Relaxed structures from a DFT study of BH adsorbed on W(110)

They can include metastable forms and reference structures, such as a clean host or a free molecule. Learned potentials proposed many of the starting structures, and made any amorphous part.

A slab (BHW64), relaxed in rev-vdW-DF2 with the first 32 atoms held:
66
Lattice="10.9878 0 0 -3.6626 10.3594 0 0 0 22.5" pbc="T T F"
W 0 0 6
W 2.747 0 6
W 5.494 0 6
W 8.241 0 6
W -0.916 2.59 6
W 1.831 2.59 6
W 4.578 2.59 6
W 7.325 2.59 6
W -1.831 5.18 6
W 0.916 5.18 6
W 3.663 5.18 6
W 6.41 5.18 6
W -2.747 7.769 6
W 0 7.769 6
W 2.747 7.769 6
W 5.494 7.769 6
W 0.916 1.295 8.243
W 3.663 1.295 8.243
W 6.41 1.295 8.243
W 9.156 1.295 8.243
W 0 3.885 8.243
W 2.747 3.885 8.243
W 5.494 3.885 8.243
W 8.241 3.885 8.243
W -0.916 6.475 8.243
W 1.831 6.475 8.243
W 4.578 6.475 8.243
W 7.325 6.475 8.243
W -1.831 9.064 8.243
W 0.916 9.064 8.243
W 3.663 9.064 8.243
W 6.41 9.064 8.243
W 0.016 0.023 10.455
W 1.835 2.595 10.494
W 4.583 2.58 10.491
W 7.325 2.591 10.488
W 10.067 2.598 10.49
W 0.905 5.181 10.491
W 3.65 5.162 10.471
W 6.403 5.182 10.492
W 9.143 5.19 10.495
W 0.001 7.77 10.488
W 2.751 7.764 10.492
W 5.493 7.769 10.481
W 8.236 7.778 10.502
W -0.906 10.357 10.49
W 1.846 10.35 10.495
W 4.588 10.357 10.502
W 0.914 1.293 12.644
W 2.734 3.866 12.648
W 5.499 3.854 12.647
W 1.8 6.47 12.647
W 3.668 1.287 12.658
W 6.42 1.281 12.66
W 9.151 1.315 12.657
W -0.01 3.887 12.658
W 8.227 3.912 12.659
W 4.541 6.423 12.667
W -0.932 6.479 12.66
W 7.309 6.51 12.704
W -1.81 9.066 12.657
W 0.946 9.06 12.659
W 3.701 9.061 12.703
W 6.447 9.117 12.699
B 5.496 7.773 14.021
H 4.89 6.914 14.705

A slab (BHW64), relaxed in rev-vdW-DF2 with the first 32 atoms held:
66
Lattice="10.9878 0 0 -3.6626 10.3594 0 0 0 22.5" pbc="T T F"
W 0 0 6
W 2.747 0 6
W 5.494 0 6
W 8.241 0 6
W -0.916 2.59 6
W 1.831 2.59 6
W 4.578 2.59 6
W 7.325 2.59 6
W -1.831 5.18 6
W 0.916 5.18 6
W 3.663 5.18 6
W 6.41 5.18 6
W -2.747 7.769 6
W 0 7.769 6
W 2.747 7.769 6
W 5.494 7.769 6
W 0.916 1.295 8.243
W 3.663 1.295 8.243
W 6.41 1.295 8.243
W 9.156 1.295 8.243
W 0 3.885 8.243
W 2.747 3.885 8.243
W 5.494 3.885 8.243
W 8.241 3.885 8.243
W -0.916 6.475 8.243
W 1.831 6.475 8.243
W 4.578 6.475 8.243
W 7.325 6.475 8.243
W -1.831 9.064 8.243
W 0.916 9.064 8.243
W 3.663 9.064 8.243
W 6.41 9.064 8.243
W 2.734 0.009 10.494
W 5.486 0.001 10.49
W 10.982 0 10.495
W -0.916 2.59 10.487
W 1.829 2.596 10.496
W 4.578 2.59 10.491
W 7.327 2.584 10.495
W -1.825 5.18 10.496
W 0.926 5.195 10.464
W 3.671 5.179 10.49
W 6.422 5.171 10.494
W -2.747 7.769 10.491
W -0.004 7.777 10.49
W 2.747 7.77 10.491
W 5.497 7.762 10.49
W 4.568 10.344 10.465
W 1.831 6.474 12.643
W 3.663 9.065 12.643
W 9.114 1.234 12.668
W 0.868 1.329 12.712
W 3.637 1.298 12.654
W 6.386 1.296 12.655
W 0.042 3.945 12.669
W 2.77 3.884 12.655
W 5.52 3.881 12.655
W 8.289 3.851 12.712
W -0.924 6.496 12.655
W 4.584 6.47 12.657
W 7.337 6.452 12.654
W 6.418 9.042 12.655
W -1.843 9.087 12.655
W 0.91 9.068 12.657
B -0.915 2.591 14.085
H 10.064 2.578 15.294
